Relaxed structures from a DFT study of these cases:
- a Ga vacancy with added 2 H near the interface of amorphous HfO2 on amorphous InGa3Zn2O8
- a Ga vacancy near the interface of amorphous HfO2 on amorphous InGa3Zn2O8

They can include metastable forms and reference structures, such as a clean host or a free molecule. Learned potentials proposed many of the starting structures, and made any amorphous part.

A periodic cell (Ga29H2Hf40In10O160Zn20, charge +4, net moment 1 μB), relaxed in r2SCAN:
261
Lattice="11 0 0 0 11 0 0 0 25.96" pbc="T T T"
O 6.365 8.412 0.028
Ga 0.871 4.864 0.215
O 0.573 1.326 0.343
Ga 1.824 9.338 0.519
O 4.317 0.006 0.657
O 4.526 5.762 0.729
O 0.552 8.036 0.83
Zn 4.729 1.927 0.948
O 3.469 8.467 0.906
O 10.249 5.844 0.976
In 9.704 2.448 1.062
O 7.599 10.011 1.295
Zn 7.2 0.889 1.71
O 1.83 5.538 1.696
O 7.189 5.858 1.657
Zn 7.083 7.911 1.771
In 9.818 9.839 1.778
O 1.048 10.376 1.876
Ga 1.383 1.321 2.072
O 3.139 2.05 2.148
O 6.202 2.618 2.118
Zn 5.707 4.583 2.059
Ga 4.519 9.789 2.08
O 0.566 3.062 2.349
Ga 0.506 6.78 2.297
O 8.99 7.88 2.25
O 9.266 0.828 2.428
In 3.467 6.803 2.443
Ga 8.89 5.555 2.485
O 8.867 3.683 2.561
Zn 2.617 3.864 2.67
O 5.27 8.099 2.83
O 5.78 0.09 3.007
O 1.682 7.873 3.208
O 4.239 4.926 3.342
O 3.345 10.17 3.447
Zn 7.525 2.83 3.634
O 10.538 5.81 3.567
Zn 4.022 1.031 3.66
Ga 1.484 9.704 3.663
Ga 0.159 4.077 3.877
O 10.339 9.64 3.943
O 1.137 0.771 3.979
O 8.066 6.115 4.156
In 10.059 0.802 4.445
In 9.055 7.959 4.409
O 1.889 4.32 4.532
Ga 6.732 10.676 4.507
Ga 5.487 7.898 4.683
O 7.12 8.915 4.701
O 3.502 6.961 4.822
O 8.012 1.014 4.928
O 10.254 2.935 5.004
O 6.497 3.581 5.021
Ga 3.462 5.101 5.093
O 3.645 1.858 5.298
Ga 7.156 5.207 5.426
O 1.698 9.543 5.586
O 5.869 6.462 5.736
In 1.871 1.024 5.961
Ga 2.811 8.167 6
O 5.926 0.253 6.059
Zn 5.042 2.841 6.113
O 4.598 8.768 6.301
O 9.769 7.89 6.356
O 10.747 0.27 6.489
Zn 0.01 9.317 6.577
Ga 7.534 1.118 6.786
Ga 10.463 3.342 6.772
O 3.987 4.483 6.754
O 8.046 5.13 7.036
O 10.612 5.12 7.124
Ga 4.779 10.407 7.175
O 0.991 2.442 7.344
Zn 5.682 7.319 7.408
O 3.114 0.151 7.549
O 6.35 2.337 7.548
Ga 9.158 6.549 7.467
O 9.101 2.286 7.574
O 2.053 7.573 7.58
O 8.335 10.748 7.849
Zn 1.059 5.953 7.852
Ga 9.989 0.61 8.213
O 7.475 7.52 8.236
In 7.697 3.723 8.562
Ga 4.205 4.779 8.592
Zn 2.19 2.497 8.7
O 0.426 9.996 8.713
O 5.806 10.121 8.661
Ga 7.535 9.305 8.803
O 4.502 6.789 8.858
O 10.316 7.082 8.936
Ga 2.227 10.506 9.031
Zn 5.56 1.742 9.18
O 3.9 2.974 9.221
O 5.972 4.741 9.219
O 2.356 5.425 9.301
Ga 2.831 7.513 9.318
O 9.312 4.75 9.623
H 10.098 6.362 9.56
O 3.393 9.276 9.715
Ga 10.767 8.727 9.96
O 1.98 1.014 10.092
O 9.888 0.997 10.073
H 10.698 3.946 10.124
O 8.966 9.197 10.13
O 7.233 2.38 10.171
In 6.323 6.564 10.156
O 1.336 7.762 10.473
O 6.533 8.649 10.51
O 5.012 0.702 10.642
Ga 5 9.85 10.589
O 0.403 3.631 10.754
Ga 8.283 1.116 10.986
Ga 1.788 4.88 10.991
O 9.117 5.154 11.026
Zn 0.468 0.431 11.148
In 3.584 1.965 11.323
O 7.744 5.305 11.301
O 3.206 3.962 11.674
Ga 7.96 9.057 11.696
O 5.083 6.498 11.849
O 0.096 9.534 11.795
Zn 7.06 3.541 11.857
O 7.675 10.818 12.172
O 1.506 5.99 12.394
Ga 1.097 7.922 12.372
O 4.847 9.467 12.382
In 10.293 2.952 12.54
Ga 4.473 4.963 12.547
O 8.325 2.179 12.563
O 2.974 0.882 12.923
O 0.107 1.104 12.918
O 5.575 3.575 12.998
Zn 5.778 7.919 13.095
O 7.744 7.941 13.062
O 10.67 7.376 13.49
Zn 10.369 10.237 13.472
O 2.395 8.376 13.645
Zn 3.578 10.106 13.595
O 1.05 3.45 13.722
O 9.518 4.459 13.692
Hf 0.294 5.434 13.982
Hf 7.412 0.818 14.156
Hf 1.76 1.585 14.33
O 4.104 5.328 14.338
Zn 9.003 7.496 14.489
O 8.909 10.65 14.736
Hf 3.297 7.111 14.882
O 5.107 7.942 14.922
O 5.82 1.898 14.998
O 0.507 10.641 14.987
Hf 5.158 3.783 15.201
O 6.164 10.508 15.246
O 8.633 2.151 15.264
O 1.682 5.865 15.351
O 3.06 10.759 15.407
O 3.243 2.646 15.511
O 6.938 4.882 15.494
Hf 8.768 4.185 15.664
O 10.005 5.867 15.664
Hf 9.994 0.83 16.124
O 0.74 1.803 16.078
O 8.052 7.915 16.092
Hf 4.7 0.667 16.32
Hf 6.261 8.82 16.437
Hf 1.361 9.531 16.451
O 2.764 7.957 16.618
O 10.976 8.01 16.775
O 0.003 3.992 17
Hf 0.571 6.055 17.07
O 5.222 4.026 17.192
Hf 1.921 2.977 17.279
O 10.366 10.346 17.487
O 8.394 4.301 17.627
O 5.483 7.257 17.597
O 4.872 9.879 17.614
O 6.064 1.247 17.708
Hf 6.748 5.598 17.844
Hf 9.145 8.455 17.798
O 3.537 1.787 17.937
O 9.527 1.762 17.887
O 7.533 9.712 17.943
O 2.161 4.892 18.002
O 2.181 10.191 18.035
Hf 3.69 8.181 18.498
O 8.206 6.844 18.66
O 1.083 1.862 18.761
Hf 10.054 3.626 18.842
Hf 5.298 2.836 18.89
O 10.729 5.782 18.89
O 1.703 7.621 19.064
Hf 6.566 0.053 19.326
Hf 10.189 0.438 19.289
Hf 2.746 0.548 19.47
O 6.108 4.77 19.491
O 10.123 8.455 19.587
O 3.857 6.48 19.665
O 6.999 2.121 19.864
Hf 1.798 5.697 19.932
O 4.72 0.989 20.063
O 3.475 9.495 20.097
O 8.838 4.521 20.175
O 8.475 10.835 20.158
O 0.71 3.99 20.317
O 0.843 10.794 20.272
Hf 9.458 6.468 20.449
O 9.887 2.109 20.459
O 4.175 3.473 20.463
Hf 0.921 8.786 20.604
O 6.233 9.805 20.972
O 2.399 1.659 21.219
Hf 4.74 5.357 21.204
Hf 7.676 3.31 21.335
O 0.4 6.798 21.295
O 8.092 7.689 21.329
Hf 0.585 2.384 21.521
O 2.67 5.628 21.755
Hf 8.18 9.631 21.833
Hf 4.451 9.084 21.895
O 6.637 4.917 22.014
O 5.335 7.207 22.021
O 10.318 9.477 21.984
Hf 4.236 2.067 22.071
O 2.329 8.456 22.137
O 9.132 5.646 22.411
O 4.244 0 22.543
O 6.249 2.19 22.528
O 4.246 4.024 22.928
Hf 7.263 6.674 22.932
O 8.716 2.835 22.995
O 0.482 3.534 23.141
Hf 1.651 6.79 23.099
O 0.445 0.979 23.226
O 7.249 8.713 23.506
O 8.713 10.79 23.506
Hf 10.721 10.196 23.788
Hf 9.661 4.421 23.918
O 0.346 8.227 23.999
O 4.328 8.949 24.04
O 3.187 1.755 24.065
Hf 7.1 2.213 24.409
O 3.132 6.403 24.423
O 0.334 5.82 24.545
O 5.825 5.993 24.472
Hf 3.918 10.886 24.562
O 6.069 0.337 24.656
Hf 1.262 2.221 24.657
O 8.54 6.478 24.685
Hf 4.135 4.506 24.819
O 1.915 10.296 24.93
Hf 7.511 10.012 25.1
O 8.09 3.862 25.174
O 5.438 3.038 25.403
Hf 10.193 7.372 25.414
Hf 4.667 7.469 25.352
O 10.694 3.519 25.54
O 2.339 3.847 25.508
O 9.607 9.44 25.545
Zn 7.21 5.444 25.773
O 8.168 1.209 25.916

A periodic cell (Ga29H2Hf40In10O160Zn20, charge +4, net moment 1 μB), relaxed in r2SCAN:
261
Lattice="11 0 0 0 11 0 0 0 25.96" pbc="T T T"
O 6.368 8.436 0.048
Ga 0.858 4.888 0.207
O 0.562 1.336 0.342
Ga 1.811 9.351 0.52
O 4.301 0.016 0.669
O 4.51 5.79 0.732
O 0.563 8.032 0.842
Zn 4.713 1.944 0.912
O 3.448 8.488 0.93
O 10.24 5.844 0.989
In 9.691 2.452 1.067
O 7.567 10.057 1.267
Zn 7.177 0.927 1.734
O 1.811 5.543 1.707
O 7.174 5.848 1.659
Zn 7.055 7.905 1.81
In 9.794 9.861 1.752
O 1.02 10.392 1.877
Ga 1.355 1.312 2.087
O 3.103 2.062 2.131
Zn 5.705 4.592 2.116
Ga 4.465 9.805 2.125
O 6.13 2.61 2.176
O 9.002 7.9 2.181
Ga 0.481 6.774 2.316
O 9.258 0.82 2.421
O 0.533 3.032 2.372
Ga 8.876 5.526 2.488
In 3.453 6.805 2.469
O 8.844 3.664 2.578
Zn 2.58 3.877 2.641
O 5.215 8.097 2.847
O 5.752 0.074 3.037
O 4.188 4.91 3.335
O 1.646 7.866 3.263
O 3.256 10.246 3.457
Zn 4.107 1.127 3.556
O 10.538 5.762 3.584
Zn 7.494 2.866 3.704
Ga 1.407 9.702 3.664
Ga 0.145 4.031 3.909
O 10.341 9.65 3.914
O 1.066 0.779 4.055
O 8.048 6.16 4.113
In 9.037 7.986 4.346
In 9.969 0.78 4.48
O 7.148 8.963 4.499
Ga 6.762 10.738 4.525
O 1.887 4.197 4.565
Ga 5.52 7.943 4.697
O 7.908 1.196 4.839
O 3.495 6.917 4.853
O 6.492 3.819 4.997
O 10.251 2.917 5.08
Ga 3.42 5.075 5.099
O 3.94 1.674 5.347
Ga 7.269 5.346 5.532
O 1.574 9.577 5.644
In 2.148 0.814 5.86
O 6.062 6.681 5.902
Ga 2.743 8.157 5.983
Zn 5.169 2.933 6.099
O 4.498 8.89 6.081
O 9.699 7.861 6.281
O 6.322 10.947 6.301
Zn 10.836 9.36 6.589
O 9.649 10.98 6.556
O 4.048 4.494 6.72
Ga 10.633 2.998 6.842
Ga 7.791 1 6.908
O 8.404 5.145 7.038
Ga 4.851 10.376 7.16
O 0.771 1.504 7.363
O 3.209 0.062 7.546
O 6.466 2.311 7.45
Zn 5.618 7.629 7.498
Ga 8.996 6.809 7.608
O 2.063 7.502 7.563
O 9.145 2.266 7.697
O 0.684 4.096 7.802
Zn 0.935 5.931 8.027
Ga 10.086 0.575 8.381
O 7.466 7.537 8.368
In 7.738 3.717 8.522
Zn 1.879 2.695 8.579
Ga 4.197 4.818 8.564
O 5.64 9.544 8.576
O 8.104 0.027 8.712
O 10.427 6.927 8.725
O 0.355 9.952 8.652
O 4.539 6.832 8.865
Zn 5.481 1.872 9.03
Ga 7.504 9.292 9.039
Ga 2.179 10.537 8.977
O 3.735 2.988 9.073
O 5.996 4.739 9.167
Ga 2.823 7.491 9.317
O 2.505 5.523 9.419
Ga 10.762 8.445 9.783
O 3.226 9.266 9.797
O 1.871 1.047 9.998
O 7.084 2.369 10.146
O 9.153 4.227 10.099
O 9.99 1.14 10.219
H 10.894 4.071 10.161
In 6.272 6.557 10.196
O 9.056 8.941 10.227
O 4.886 0.611 10.309
O 1.277 7.661 10.504
Ga 4.921 9.777 10.54
O 8.914 5.543 10.556
O 6.565 8.659 10.647
Ga 8.198 1.027 10.763
O 0.581 3.768 10.802
In 3.505 1.922 11.097
Ga 1.989 4.963 11.091
Zn 0.531 0.329 11.2
O 7.729 5.473 11.439
Zn 7.119 3.544 11.727
O 3.358 3.911 11.711
Ga 8.067 9.003 11.793
O 4.996 6.569 11.867
O 0.136 9.554 11.875
O 7.715 10.79 12.108
In 10.273 2.869 12.29
Ga 1.086 7.979 12.377
O 4.788 9.524 12.354
O 8.314 2.128 12.47
O 1.779 6.066 12.536
Ga 4.574 4.978 12.587
O 2.989 0.971 12.824
O 0.155 1.127 12.949
H 8.8 5.111 12.856
O 5.834 3.769 13.094
Zn 5.754 8.004 13.077
O 7.718 7.967 13.192
O 9.435 4.56 13.367
O 10.63 7.282 13.361
Zn 3.511 10.171 13.54
Zn 10.37 10.29 13.467
O 0.895 3.471 13.684
O 2.321 8.48 13.713
Hf 0.381 5.418 13.907
Hf 7.45 0.87 14.058
Hf 1.789 1.597 14.292
O 4.135 5.335 14.367
Zn 9.058 7.479 14.514
O 8.906 10.694 14.707
Hf 3.272 7.116 14.818
O 5.074 7.958 14.908
O 5.838 1.902 14.959
O 0.496 10.633 15.014
O 8.69 2.2 15.193
Hf 5.208 3.802 15.194
O 6.192 10.506 15.203
O 1.676 5.859 15.338
O 3.047 10.89 15.338
O 3.22 2.747 15.459
O 10.026 5.798 15.537
O 7.003 4.914 15.575
Hf 8.81 4.161 15.766
O 0.743 1.841 16.028
Hf 10.013 0.842 16.095
O 8.076 7.896 16.108
Hf 4.756 0.63 16.274
Hf 6.274 8.812 16.383
Hf 1.341 9.497 16.431
O 2.76 7.94 16.583
O 10.944 7.976 16.747
O 10.959 3.994 16.982
Hf 0.552 6.025 17.044
Hf 1.944 2.983 17.226
O 5.248 4.039 17.195
O 4.857 9.864 17.52
O 10.365 10.338 17.467
O 5.5 7.264 17.589
O 6.07 1.251 17.699
O 8.403 4.278 17.669
Hf 6.74 5.606 17.838
Hf 9.128 8.468 17.809
O 3.543 1.81 17.901
O 9.538 1.766 17.866
O 7.513 9.711 17.938
O 2.139 4.897 17.969
O 2.197 10.188 17.99
Hf 3.695 8.179 18.461
O 1.088 1.863 18.716
O 8.217 6.835 18.665
Hf 5.299 2.839 18.88
Hf 10.1 3.614 18.875
O 10.741 5.777 18.888
O 1.709 7.635 19.055
Hf 6.586 0.074 19.325
Hf 10.211 0.438 19.261
Hf 2.749 0.559 19.425
O 6.13 4.761 19.502
O 3.853 6.461 19.629
O 10.128 8.454 19.584
O 7.005 2.126 19.86
Hf 1.804 5.709 19.916
O 4.718 0.995 20.037
O 3.512 9.493 20.063
O 8.496 10.838 20.14
O 8.874 4.511 20.196
O 0.865 10.785 20.234
O 0.739 3.984 20.315
O 9.926 2.094 20.448
Hf 9.46 6.476 20.449
O 4.178 3.481 20.459
Hf 0.922 8.789 20.597
O 6.246 9.839 20.977
O 2.399 1.657 21.195
Hf 4.731 5.372 21.198
Hf 7.644 3.345 21.327
O 0.401 6.802 21.29
O 8.098 7.71 21.326
Hf 0.596 2.385 21.535
O 2.671 5.657 21.746
Hf 8.188 9.651 21.829
Hf 4.455 9.106 21.88
O 6.622 4.943 22.026
O 5.332 7.231 21.997
O 10.329 9.499 21.978
Hf 4.224 2.08 22.069
O 2.327 8.476 22.13
O 9.121 5.674 22.416
O 4.235 0.015 22.541
O 6.234 2.209 22.522
O 4.229 4.04 22.93
Hf 7.257 6.703 22.932
O 8.702 2.861 22.976
O 0.478 3.549 23.146
Hf 1.645 6.812 23.098
O 0.452 0.993 23.228
O 7.24 8.738 23.5
O 8.715 10.809 23.503
Hf 10.725 10.208 23.789
Hf 9.653 4.439 23.913
O 0.333 8.237 24.006
O 4.328 8.963 24.041
O 3.178 1.766 24.067
Hf 7.092 2.239 24.401
O 3.123 6.432 24.426
O 0.32 5.839 24.549
O 5.812 6.029 24.472
Hf 3.912 10.896 24.564
O 6.055 0.362 24.653
Hf 1.256 2.239 24.667
O 8.529 6.505 24.691
Hf 4.127 4.539 24.82
O 1.904 10.304 24.93
Hf 7.499 10.039 25.09
O 8.076 3.89 25.157
O 5.434 3.067 25.403
Hf 10.178 7.39 25.436
Hf 4.658 7.495 25.376
O 10.681 3.533 25.545
O 2.332 3.868 25.513
O 9.604 9.462 25.54
Zn 7.193 5.468 25.772
O 8.15 1.245 25.916

A periodic cell (Ga29H2Hf40In10O160Zn20, charge +4, net moment 1 μB), relaxed in r2SCAN:
261
Lattice="11 0 0 0 11 0 0 0 25.96" pbc="T T T"
O 6.399 8.423 0.028
Ga 0.904 4.862 0.218
O 0.652 1.344 0.359
Ga 1.857 9.36 0.541
O 4.336 0.005 0.649
O 4.57 5.764 0.718
O 0.565 8.067 0.849
O 3.497 8.472 0.895
Zn 4.778 1.918 0.983
O 10.299 5.844 0.969
In 9.779 2.429 1.091
O 7.656 10.008 1.307
Zn 7.261 0.888 1.732
O 1.878 5.519 1.692
O 7.229 5.857 1.684
Zn 7.108 7.918 1.789
In 9.863 9.811 1.809
O 1.095 10.385 1.911
Ga 1.437 1.309 2.124
O 6.253 2.612 2.135
Zn 5.766 4.576 2.104
Ga 4.544 9.785 2.084
O 3.188 2.041 2.175
Ga 0.56 6.77 2.299
O 9.011 7.847 2.267
O 9.315 0.816 2.442
O 0.612 3.042 2.388
O 8.894 3.67 2.539
Ga 8.939 5.541 2.509
In 3.512 6.782 2.456
Zn 2.677 3.852 2.716
O 5.283 8.084 2.827
O 5.811 0.078 2.994
O 1.747 7.865 3.18
O 4.293 4.913 3.369
O 3.387 10.154 3.468
O 10.606 5.785 3.558
Zn 4.052 1.003 3.702
Zn 7.59 2.82 3.664
Ga 1.53 9.681 3.718
Ga 0.226 4.066 3.926
O 10.368 9.614 3.944
O 1.192 0.748 4.044
O 8.164 6.037 4.211
In 9.068 7.931 4.434
In 10.101 0.774 4.488
Ga 6.76 10.637 4.496
O 1.959 4.303 4.569
Ga 5.48 7.872 4.697
O 7.125 8.872 4.656
O 3.537 6.936 4.842
O 8.034 0.964 4.943
O 10.287 2.927 5.024
O 6.603 3.547 5.087
Ga 3.531 5.085 5.162
O 3.675 1.888 5.299
Ga 7.239 5.18 5.504
O 1.69 9.42 5.611
O 5.923 6.423 5.705
In 1.911 1.102 6.046
O 5.935 0.162 6.054
Zn 5.068 2.851 6.121
Ga 2.817 8.08 6.08
O 9.711 7.877 6.376
O 4.628 8.686 6.357
O 10.776 0.244 6.506
Zn 0.003 9.265 6.605
Ga 7.506 1.049 6.804
Ga 10.48 3.319 6.809
O 4.119 4.5 6.83
O 10.58 5.069 7.228
O 7.96 5.169 7.228
Ga 4.795 10.332 7.198
O 0.995 2.436 7.409
Zn 5.739 7.218 7.402
O 3.119 0.055 7.516
O 9.081 2.244 7.556
O 6.28 2.26 7.551
Ga 9.19 6.558 7.596
O 2.11 7.465 7.651
O 8.348 10.694 7.859
Ga 9.992 0.573 8.219
Zn 0.912 5.956 8.204
O 7.45 7.55 8.322
In 7.657 3.572 8.55
Ga 4.223 4.663 8.726
O 0.391 9.972 8.723
O 5.816 10.262 8.732
O 4.633 6.666 8.884
O 10.395 7.054 8.9
Ga 7.506 9.326 8.883
Ga 2.22 10.426 8.99
Zn 1.754 2.686 9.09
Zn 5.386 1.573 9.16
O 3.73 2.89 9.249
Ga 2.927 7.434 9.35
O 2.475 5.495 9.481
O 6.015 4.54 9.606
O 3.464 9.22 9.636
Ga 10.72 8.568 9.83
O 7.159 2.005 10.001
O 1.91 0.864 10.113
O 9.868 1 10.088
In 6.364 6.557 10.217
O 8.969 9.185 10.216
O 9.104 5.438 10.392
O 0.746 3.594 10.54
O 8.751 4.008 10.462
O 1.377 7.881 10.503
O 6.481 8.683 10.596
Ga 4.947 9.851 10.659
O 4.91 0.69 10.806
Ga 8.226 0.906 10.995
Zn 0.417 0.213 11.129
Ga 1.954 4.823 11.161
In 3.379 1.885 11.346
O 8.24 6.129 11.287
Zn 6.957 3.39 11.407
O 3.421 3.906 11.817
Ga 7.966 8.909 11.772
In 10.188 2.961 11.851
O 5.036 6.576 11.885
O 0.017 9.499 12.024
O 7.604 10.665 12.218
H 9.748 6.851 12.275
Ga 1.125 7.971 12.338
O 4.582 9.431 12.427
O 8.178 2.081 12.491
O 1.856 6.095 12.534
Ga 4.635 4.991 12.615
O 10.838 1.174 12.712
O 10.469 7.004 12.917
O 2.644 0.921 13.011
O 6.092 3.932 12.958
H 8.741 4.881 13.013
Zn 5.666 8.005 13.127
O 7.644 7.886 13.227
O 0.957 3.558 13.262
O 9.504 4.389 13.362
Zn 10.191 10.433 13.486
Zn 3.367 10.184 13.616
Hf 0.411 5.353 13.844
O 2.095 8.397 13.9
Hf 7.176 0.905 14.05
Hf 1.274 1.769 14.206
O 4.342 5.255 14.474
Zn 8.422 6.847 14.677
O 8.707 10.749 14.692
O 5.396 1.958 14.81
Hf 3.266 7.025 14.865
O 5.028 7.948 14.979
Hf 5.815 3.954 15.056
O 0.408 10.981 15.127
O 10.562 2.422 15.283
O 7.464 5.095 15.271
O 1.719 5.701 15.31
O 6.042 10.576 15.264
O 8.003 2.223 15.37
O 10.129 5.798 15.47
O 3.093 10.534 15.508
O 2.485 2.472 15.632
Hf 9.179 3.954 15.817
Hf 9.648 0.874 16.093
Hf 4.603 0.72 16.283
O 7.912 7.77 16.28
Hf 1.385 9.593 16.34
Hf 6.194 8.884 16.471
O 2.647 7.791 16.626
O 10.935 8.054 16.689
O 5.57 4.084 17.044
O 0.083 4.057 17.07
Hf 0.694 6.185 17.053
Hf 1.949 3.114 17.398
O 10.278 10.406 17.447
O 6.039 1.264 17.64
O 8.487 4.392 17.607
O 5.456 7.305 17.638
O 4.847 9.9 17.692
Hf 9.164 8.525 17.794
O 3.59 1.932 17.948
O 9.455 1.882 17.865
Hf 6.863 5.755 17.858
O 7.541 9.795 17.873
O 2.278 5.038 17.997
O 2.156 10.143 17.993
O 1.038 1.726 18.524
Hf 3.656 8.194 18.484
Hf 5.388 2.92 18.806
O 8.258 6.924 18.76
Hf 10.076 3.691 18.905
O 10.768 5.826 18.861
O 1.679 7.64 19.046
Hf 10.226 0.486 19.217
Hf 6.572 0.096 19.294
Hf 2.785 0.538 19.417
O 6.121 4.893 19.437
O 10.164 8.522 19.566
O 3.846 6.561 19.724
O 7.026 2.187 19.809
O 4.751 1 20.021
Hf 1.82 5.744 19.952
O 3.409 9.53 20.098
O 8.502 10.883 20.124
O 0.824 3.928 20.189
O 8.866 4.577 20.205
O 0.861 10.857 20.255
O 9.946 2.148 20.434
O 4.286 3.501 20.427
Hf 9.502 6.534 20.469
Hf 0.964 8.845 20.605
O 6.254 9.828 20.936
O 2.439 1.708 21.112
Hf 4.772 5.388 21.209
Hf 7.688 3.331 21.349
O 0.441 6.827 21.286
O 8.144 7.741 21.35
Hf 0.619 2.368 21.538
O 2.684 5.614 21.768
Hf 8.208 9.686 21.82
Hf 4.469 9.101 21.884
Hf 4.28 2.081 22.03
O 6.676 4.948 21.996
O 5.374 7.235 22.022
O 10.364 9.505 21.976
O 2.36 8.467 22.14
O 9.172 5.693 22.428
O 4.271 0.018 22.518
O 6.29 2.194 22.507
O 4.295 4.031 22.913
Hf 7.298 6.714 22.947
O 8.759 2.852 22.974
O 0.516 3.551 23.113
Hf 1.685 6.801 23.113
O 0.497 0.987 23.206
O 7.275 8.754 23.497
O 8.756 10.813 23.503
Hf 10.762 10.201 23.795
Hf 9.687 4.441 23.92
O 3.211 1.763 24.021
O 0.375 8.233 23.996
O 4.362 8.968 24.023
Hf 7.131 2.223 24.418
O 3.169 6.418 24.416
O 0.364 5.826 24.542
O 5.86 6.011 24.464
Hf 3.952 10.903 24.556
O 6.101 0.345 24.651
Hf 1.305 2.23 24.663
O 8.56 6.518 24.703
Hf 4.182 4.516 24.817
O 1.942 10.305 24.931
O 8.089 3.903 25.127
Hf 7.551 10.026 25.11
O 5.461 3.028 25.402
Hf 10.228 7.381 25.425
Hf 4.696 7.489 25.359
O 10.718 3.515 25.531
O 2.372 3.86 25.479
O 9.644 9.452 25.54
Zn 7.234 5.475 25.794
O 8.205 1.231 25.913
